Relaxed point defects in Mg6CdHfB6O18 (R-3)

Each is one defect in a periodic cell, named by the atoms that it adds and removes. Nearby atoms may have rearranged, and its site needn't be the most stable one. Unless it was free, the lattice is the bulk crystal's, which may come from another functional.

One interstitial O atom (B6CdHfMg6O19), relaxed in r2SCAN with the lattice free:
33
Lattice="6.4194 -3.2505 -2.7256 -6.4711 -3.3293 -2.7477 0.0497 6.4626 -2.5812" pbc="T T T"
B -1.394 -1.688 -6.314
B 2.533 -0.785 -6.085
B -1.286 2.114 -5.898
O 0.892 1.27 -5.782
Mg -3.187 0.423 -5.499
O -0.39 -1.615 -5.366
Mg 1.103 -3.031 -5.329
Mg 2.825 1.978 -5.241
O -3.687 -1.48 -5.022
O 2.031 -0.614 -4.778
O -1.435 1.302 -4.812
O 2.831 -3.693 -4.529
O 2.149 3.723 -4.401
O 4.492 -2.015 -4.315
O 4.601 2.796 -4.188
Hf 0.12 0.009 -4.126
O -2.393 -3.833 -3.967
O 4.568 0.472 -3.979
O -4.24 1.333 -4.024
O -3.006 3.431 -3.798
O -0.007 -4.111 -3.74
O -0.022 4.412 -3.488
O -5.362 -1.65 -3.437
Mg -3.148 -2.104 -3.08
Mg 3.272 -0.807 -3.102
O -1.632 -0.647 -3.066
O 0.491 1.722 -3.006
Mg -1.179 2.851 -2.907
O 1.155 -0.72 -2.438
B -2.379 0.096 -2.174
B 1.452 1.732 -2.035
B 1.019 -1.913 -1.714
Cd -0.312 0.114 -0.345
